Relaxed structures from a DFT study of H2 adsorbed on hydroxylated rutile SnO2(110), with 4.7 terminal OH and 4.7 bridging OH per nm²

They can include metastable forms and reference structures, such as a clean host or a free molecule. Learned potentials proposed many of the starting structures, and made any amorphous part.

A slab (H26O108Sn48), relaxed in r2SCAN+rVV10 with the first 90 atoms held:
182
Lattice="11.7086 0 0 4.0184 10.9974 0 0 0 32" pbc="T T F"
H 0.828 0.143 5.003
H 3.453 1.976 5.006
H 6.062 3.806 5
H 8.692 5.643 5.003
H 11.317 7.475 5.007
H 13.927 9.304 5.001
O 2.922 1.295 5.444
O 5.537 3.125 5.444
O 8.164 4.962 5.444
O 10.786 6.794 5.445
O 13.402 8.622 5.445
O 4.319 10.459 5.444
H 6.565 1.755 5.693
H 9.187 3.588 5.692
H 11.807 5.422 5.694
H 2.718 7.256 5.695
H 5.341 9.089 5.694
H 7.963 10.921 5.693
O 7.095 1.01 6.107
O 9.716 2.843 6.107
O 12.337 4.676 6.109
O 3.249 6.51 6.108
O 5.871 8.343 6.108
O 8.492 10.176 6.108
O 9.669 0.12 7.24
O 12.29 1.953 7.241
O 3.202 3.786 7.242
O 5.824 5.619 7.24
O 8.445 7.452 7.241
O 11.066 9.284 7.242
Sn 2.659 1.777 7.392
Sn 5.279 3.61 7.392
Sn 7.901 5.443 7.391
Sn 10.522 7.275 7.392
Sn 13.143 9.109 7.392
Sn 4.056 10.942 7.392
Sn 8.5 1.793 7.465
Sn 11.122 3.626 7.466
Sn 2.034 5.459 7.466
Sn 4.655 7.292 7.465
Sn 7.277 9.125 7.465
Sn 9.898 10.958 7.466
O 4.719 1.633 7.638
O 7.339 3.466 7.635
O 9.961 5.299 7.638
O 12.582 7.132 7.638
O 3.494 8.965 7.635
O 6.116 10.798 7.637
O 7.262 0.776 8.745
O 9.883 2.609 8.745
O 12.504 4.442 8.746
O 3.417 6.274 8.745
O 6.038 8.107 8.745
O 8.659 9.94 8.746
O 11.658 0.071 9.449
O 2.571 1.904 9.449
O 5.192 3.738 9.449
O 7.813 5.571 9.449
O 10.434 7.403 9.45
O 13.056 9.236 9.45
Sn 1.314 0.911 10.747
O 5.114 1.058 10.712
Sn 3.936 2.744 10.747
O 7.735 2.891 10.712
Sn 6.556 4.577 10.747
O 10.356 4.724 10.713
Sn 9.178 6.41 10.747
O 12.977 6.557 10.713
Sn 11.799 8.243 10.747
O 3.89 8.39 10.713
Sn 14.42 10.076 10.748
O 6.511 10.223 10.714
Sn 7.173 0.904 10.802
Sn 9.794 2.737 10.802
Sn 12.415 4.57 10.802
Sn 3.328 6.403 10.802
Sn 5.949 8.236 10.802
Sn 8.57 10.069 10.803
O 9.226 0.759 10.857
O 11.847 2.592 10.857
O 2.76 4.425 10.857
O 5.381 6.258 10.858
O 8.002 8.091 10.858
O 10.623 9.924 10.857
O 2.657 1.782 12.054
O 5.278 3.615 12.054
O 7.899 5.448 12.054
O 10.52 7.28 12.055
O 13.141 9.114 12.055
O 4.054 10.947 12.054
O 7.122 0.976 12.848
O 9.744 2.809 12.848
O 12.365 4.642 12.848
O 3.278 6.475 12.848
O 5.899 8.308 12.848
O 8.52 10.141 12.848
O 9.641 0.165 14.044
O 12.263 1.998 14.044
O 3.175 3.831 14.044
O 5.796 5.664 14.045
O 8.418 7.497 14.045
O 11.039 9.33 14.045
Sn 11.695 0.02 14.1
Sn 2.607 1.853 14.1
Sn 5.228 3.686 14.1
Sn 7.849 5.519 14.099
Sn 10.471 7.351 14.101
Sn 13.092 9.184 14.101
Sn 5.845 0.013 14.155
O 4.666 1.699 14.19
Sn 8.466 1.846 14.154
O 7.287 3.532 14.19
Sn 11.087 3.679 14.155
O 9.909 5.365 14.19
Sn 13.708 5.512 14.154
O 12.53 7.198 14.191
Sn 4.621 7.345 14.155
O 3.442 9.031 14.189
Sn 7.242 9.178 14.155
O 6.063 10.864 14.19
O 7.21 0.851 15.453
O 9.831 2.683 15.451
O 12.453 4.518 15.453
O 3.364 6.35 15.452
O 5.987 8.183 15.452
O 8.608 10.016 15.453
O 11.606 0.146 16.155
O 2.521 1.98 16.157
O 5.14 3.811 16.157
O 7.762 5.645 16.155
O 10.385 7.478 16.157
O 13.004 9.31 16.157
O 5.063 1.121 17.267
O 7.685 2.953 17.266
O 10.303 4.786 17.26
O 12.928 6.619 17.275
O 3.839 8.453 17.26
O 6.461 10.285 17.264
Sn 1.281 0.96 17.434
Sn 3.902 2.794 17.439
Sn 6.524 4.626 17.434
Sn 9.145 6.459 17.435
Sn 11.766 8.292 17.439
Sn 14.387 10.125 17.436
Sn 7.123 0.976 17.51
Sn 9.745 2.809 17.507
Sn 12.364 4.642 17.511
Sn 3.279 6.476 17.51
Sn 5.899 8.308 17.509
Sn 8.52 10.141 17.51
O 9.2 0.801 17.661
O 11.821 2.632 17.657
O 2.733 4.468 17.664
O 5.357 6.299 17.657
O 7.976 8.133 17.661
O 10.597 9.966 17.662
O 2.685 1.743 18.794
O 5.311 3.576 18.795
O 7.929 5.409 18.794
O 10.55 7.24 18.795
O 13.172 9.076 18.796
O 4.085 10.907 18.793
H 3.215 0.998 19.209
H 5.842 2.829 19.206
H 8.46 4.664 19.206
H 11.079 6.493 19.207
H 13.702 8.332 19.212
H 4.617 10.16 19.205
O 6.863 1.459 19.458
O 9.491 3.295 19.456
O 12.084 5.104 19.46
O 3.043 6.975 19.457
O 5.634 8.788 19.456
O 8.26 10.624 19.458
H 6.334 0.779 19.899
H 8.969 2.613 19.903
H 11.52 4.433 19.872
H 2.575 6.276 19.934
H 5.089 8.112 19.886
H 7.735 9.942 19.901
H 2.618 4.13 20.834
H 3.33 4.255 21.014

A slab (H26O108Sn48), relaxed in r2SCAN+rVV10 with the first 90 atoms held:
182
Lattice="11.7086 0 0 4.0184 10.9974 0 0 0 32" pbc="T T F"
H 0.828 0.143 5.003
H 3.453 1.976 5.006
H 6.062 3.806 5
H 8.692 5.643 5.003
H 11.317 7.475 5.007
H 13.927 9.304 5.001
O 2.922 1.295 5.444
O 5.537 3.125 5.444
O 8.164 4.962 5.444
O 10.786 6.794 5.445
O 13.402 8.622 5.445
O 4.319 10.459 5.444
H 6.565 1.755 5.693
H 9.187 3.588 5.692
H 11.807 5.422 5.694
H 2.718 7.256 5.695
H 5.341 9.089 5.694
H 7.963 10.921 5.693
O 7.095 1.01 6.107
O 9.716 2.843 6.107
O 12.337 4.676 6.109
O 3.249 6.51 6.108
O 5.871 8.343 6.108
O 8.492 10.176 6.108
O 9.669 0.12 7.24
O 12.29 1.953 7.241
O 3.202 3.786 7.242
O 5.824 5.619 7.24
O 8.445 7.452 7.241
O 11.066 9.284 7.242
Sn 2.659 1.777 7.392
Sn 5.279 3.61 7.392
Sn 7.901 5.443 7.391
Sn 10.522 7.275 7.392
Sn 13.143 9.109 7.392
Sn 4.056 10.942 7.392
Sn 8.5 1.793 7.465
Sn 11.122 3.626 7.466
Sn 2.034 5.459 7.466
Sn 4.655 7.292 7.465
Sn 7.277 9.125 7.465
Sn 9.898 10.958 7.466
O 4.719 1.633 7.638
O 7.339 3.466 7.635
O 9.961 5.299 7.638
O 12.582 7.132 7.638
O 3.494 8.965 7.635
O 6.116 10.798 7.637
O 7.262 0.776 8.745
O 9.883 2.609 8.745
O 12.504 4.442 8.746
O 3.417 6.274 8.745
O 6.038 8.107 8.745
O 8.659 9.94 8.746
O 11.658 0.071 9.449
O 2.571 1.904 9.449
O 5.192 3.738 9.449
O 7.813 5.571 9.449
O 10.434 7.403 9.45
O 13.056 9.236 9.45
Sn 1.314 0.911 10.747
O 5.114 1.058 10.712
Sn 3.936 2.744 10.747
O 7.735 2.891 10.712
Sn 6.556 4.577 10.747
O 10.356 4.724 10.713
Sn 9.178 6.41 10.747
O 12.977 6.557 10.713
Sn 11.799 8.243 10.747
O 3.89 8.39 10.713
Sn 14.42 10.076 10.748
O 6.511 10.223 10.714
Sn 7.173 0.904 10.802
Sn 9.794 2.737 10.802
Sn 12.415 4.57 10.802
Sn 3.328 6.403 10.802
Sn 5.949 8.236 10.802
Sn 8.57 10.069 10.803
O 9.226 0.759 10.857
O 11.847 2.592 10.857
O 2.76 4.425 10.857
O 5.381 6.258 10.858
O 8.002 8.091 10.858
O 10.623 9.924 10.857
O 2.657 1.782 12.054
O 5.278 3.615 12.054
O 7.899 5.448 12.054
O 10.52 7.28 12.055
O 13.141 9.114 12.055
O 4.054 10.947 12.054
O 7.123 0.976 12.848
O 9.744 2.809 12.848
O 12.365 4.642 12.848
O 3.278 6.475 12.848
O 5.899 8.308 12.848
O 8.52 10.141 12.848
O 9.642 0.165 14.045
O 12.263 1.998 14.044
O 3.175 3.83 14.044
O 5.797 5.664 14.045
O 8.418 7.496 14.044
O 11.039 9.329 14.045
Sn 11.695 0.02 14.1
Sn 2.607 1.852 14.1
Sn 5.228 3.686 14.1
Sn 7.85 5.518 14.1
Sn 10.471 7.351 14.101
Sn 13.092 9.184 14.1
Sn 5.845 0.013 14.155
O 4.666 1.699 14.189
Sn 8.466 1.846 14.154
O 7.287 3.532 14.19
Sn 11.087 3.679 14.155
O 9.909 5.364 14.19
Sn 13.708 5.511 14.153
O 12.53 7.197 14.191
Sn 4.621 7.345 14.155
O 3.442 9.03 14.189
Sn 7.242 9.177 14.154
O 6.064 10.863 14.191
O 7.211 0.851 15.452
O 9.832 2.684 15.452
O 12.453 4.517 15.452
O 3.365 6.348 15.451
O 5.987 8.184 15.453
O 8.607 10.015 15.453
O 11.609 0.145 16.157
O 2.519 1.977 16.157
O 5.14 3.811 16.155
O 7.763 5.646 16.157
O 10.382 7.476 16.157
O 13.005 9.31 16.156
O 5.063 1.12 17.259
O 7.685 2.953 17.265
O 10.305 4.786 17.267
O 12.928 6.618 17.267
O 3.837 8.451 17.26
O 6.462 10.284 17.276
Sn 1.282 0.96 17.439
Sn 3.903 2.793 17.436
Sn 6.524 4.625 17.434
Sn 9.144 6.46 17.439
Sn 11.767 8.291 17.435
Sn 14.387 10.125 17.436
Sn 7.123 0.976 17.509
Sn 9.744 2.809 17.51
Sn 12.366 4.642 17.51
Sn 3.279 6.474 17.507
Sn 5.898 8.307 17.511
Sn 8.522 10.141 17.51
O 9.2 0.801 17.661
O 11.822 2.633 17.662
O 2.734 4.466 17.661
O 5.355 6.298 17.657
O 7.976 8.134 17.666
O 10.599 9.964 17.657
O 2.688 1.744 18.796
O 5.309 3.575 18.793
O 7.928 5.408 18.794
O 10.554 7.241 18.795
O 13.172 9.075 18.794
O 4.085 10.905 18.795
H 3.218 1 19.211
H 5.84 2.828 19.204
H 8.458 4.663 19.209
H 11.085 6.494 19.206
H 13.703 8.33 19.207
H 4.613 10.157 19.207
O 6.857 1.456 19.456
O 9.485 3.292 19.458
O 12.105 5.124 19.458
O 3.027 6.96 19.456
O 5.615 8.769 19.46
O 8.287 10.643 19.457
H 6.31 0.78 19.884
H 8.961 2.61 19.902
H 11.575 4.444 19.898
H 2.507 6.278 19.904
H 5.049 8.098 19.87
H 7.823 9.944 19.937
H 7.854 7.803 20.833
H 8.56 7.925 21.036

A slab (H26O108Sn48), relaxed in r2SCAN+rVV10 with the first 90 atoms held:
182
Lattice="11.7086 0 0 4.0184 10.9974 0 0 0 32" pbc="T T F"
H 0.828 0.143 5.003
H 3.453 1.976 5.006
H 6.062 3.806 5
H 8.692 5.643 5.003
H 11.317 7.475 5.007
H 13.927 9.304 5.001
O 2.922 1.295 5.444
O 5.537 3.125 5.444
O 8.164 4.962 5.444
O 10.786 6.794 5.445
O 13.402 8.622 5.445
O 4.319 10.459 5.444
H 6.565 1.755 5.693
H 9.187 3.588 5.692
H 11.807 5.422 5.694
H 2.718 7.256 5.695
H 5.341 9.089 5.694
H 7.963 10.921 5.693
O 7.095 1.01 6.107
O 9.716 2.843 6.107
O 12.337 4.676 6.109
O 3.249 6.51 6.108
O 5.871 8.343 6.108
O 8.492 10.176 6.108
O 9.669 0.12 7.24
O 12.29 1.953 7.241
O 3.202 3.786 7.242
O 5.824 5.619 7.24
O 8.445 7.452 7.241
O 11.066 9.284 7.242
Sn 2.659 1.777 7.392
Sn 5.279 3.61 7.392
Sn 7.901 5.443 7.391
Sn 10.522 7.275 7.392
Sn 13.143 9.109 7.392
Sn 4.056 10.942 7.392
Sn 8.5 1.793 7.465
Sn 11.122 3.626 7.466
Sn 2.034 5.459 7.466
Sn 4.655 7.292 7.465
Sn 7.277 9.125 7.465
Sn 9.898 10.958 7.466
O 4.719 1.633 7.638
O 7.339 3.466 7.635
O 9.961 5.299 7.638
O 12.582 7.132 7.638
O 3.494 8.965 7.635
O 6.116 10.798 7.637
O 7.262 0.776 8.745
O 9.883 2.609 8.745
O 12.504 4.442 8.746
O 3.417 6.274 8.745
O 6.038 8.107 8.745
O 8.659 9.94 8.746
O 11.658 0.071 9.449
O 2.571 1.904 9.449
O 5.192 3.738 9.449
O 7.813 5.571 9.449
O 10.434 7.403 9.45
O 13.056 9.236 9.45
Sn 1.314 0.911 10.747
O 5.114 1.058 10.712
Sn 3.936 2.744 10.747
O 7.735 2.891 10.712
Sn 6.556 4.577 10.747
O 10.356 4.724 10.713
Sn 9.178 6.41 10.747
O 12.977 6.557 10.713
Sn 11.799 8.243 10.747
O 3.89 8.39 10.713
Sn 14.42 10.076 10.748
O 6.511 10.223 10.714
Sn 7.173 0.904 10.802
Sn 9.794 2.737 10.802
Sn 12.415 4.57 10.802
Sn 3.328 6.403 10.802
Sn 5.949 8.236 10.802
Sn 8.57 10.069 10.803
O 9.226 0.759 10.857
O 11.847 2.592 10.857
O 2.76 4.425 10.857
O 5.381 6.258 10.858
O 8.002 8.091 10.858
O 10.623 9.924 10.857
O 2.657 1.782 12.054
O 5.278 3.615 12.054
O 7.899 5.448 12.054
O 10.52 7.28 12.055
O 13.141 9.114 12.055
O 4.054 10.947 12.054
O 7.123 0.976 12.848
O 9.744 2.809 12.848
O 12.365 4.642 12.848
O 3.278 6.475 12.848
O 5.899 8.307 12.848
O 8.52 10.141 12.848
O 9.642 0.165 14.045
O 12.263 1.998 14.044
O 3.175 3.83 14.045
O 5.797 5.664 14.045
O 8.418 7.496 14.045
O 11.039 9.329 14.045
Sn 11.695 0.02 14.1
Sn 2.607 1.852 14.1
Sn 5.229 3.686 14.1
Sn 7.85 5.518 14.1
Sn 10.471 7.351 14.1
Sn 13.092 9.184 14.1
Sn 5.845 0.013 14.155
O 4.666 1.699 14.19
Sn 8.466 1.846 14.154
O 7.288 3.532 14.19
Sn 11.087 3.679 14.154
O 9.909 5.364 14.19
Sn 13.708 5.512 14.154
O 12.53 7.197 14.19
Sn 4.621 7.345 14.155
O 3.442 9.03 14.19
Sn 7.242 9.177 14.155
O 6.064 10.863 14.19
O 7.211 0.851 15.452
O 9.832 2.683 15.452
O 12.453 4.517 15.452
O 3.365 6.349 15.452
O 5.986 8.184 15.453
O 8.607 10.015 15.453
O 11.609 0.145 16.157
O 2.52 1.977 16.157
O 5.141 3.811 16.156
O 7.762 5.644 16.157
O 10.383 7.477 16.157
O 13.004 9.309 16.156
O 5.064 1.12 17.262
O 7.685 2.953 17.265
O 10.306 4.786 17.266
O 12.927 6.618 17.267
O 3.839 8.451 17.265
O 6.461 10.284 17.273
Sn 1.282 0.96 17.438
Sn 3.903 2.793 17.436
Sn 6.524 4.626 17.436
Sn 9.145 6.459 17.437
Sn 11.766 8.291 17.436
Sn 14.387 10.124 17.435
Sn 7.123 0.976 17.509
Sn 9.745 2.808 17.509
Sn 12.366 4.641 17.509
Sn 3.279 6.474 17.509
Sn 5.899 8.307 17.511
Sn 8.522 10.14 17.51
O 9.2 0.8 17.66
O 11.822 2.633 17.661
O 2.734 4.466 17.661
O 5.355 6.298 17.66
O 7.977 8.132 17.663
O 10.599 9.965 17.659
O 2.688 1.745 18.795
O 5.309 3.575 18.794
O 7.93 5.408 18.795
O 10.551 7.241 18.795
O 13.172 9.074 18.794
O 4.081 10.909 18.794
H 3.217 1 19.211
H 5.84 2.828 19.206
H 8.46 4.662 19.207
H 11.082 6.495 19.207
H 13.703 8.329 19.207
H 4.609 10.165 19.211
O 6.861 1.457 19.457
O 9.486 3.291 19.458
O 12.106 5.122 19.458
O 3.022 6.957 19.458
O 5.632 8.777 19.462
O 8.275 10.63 19.457
H 6.327 0.778 19.893
H 8.96 2.609 19.9
H 11.574 4.442 19.896
H 2.496 6.276 19.901
H 5.093 8.096 19.889
H 7.756 9.952 19.911
H 5.801 10.763 21.388
H 1.838 0.499 21.494
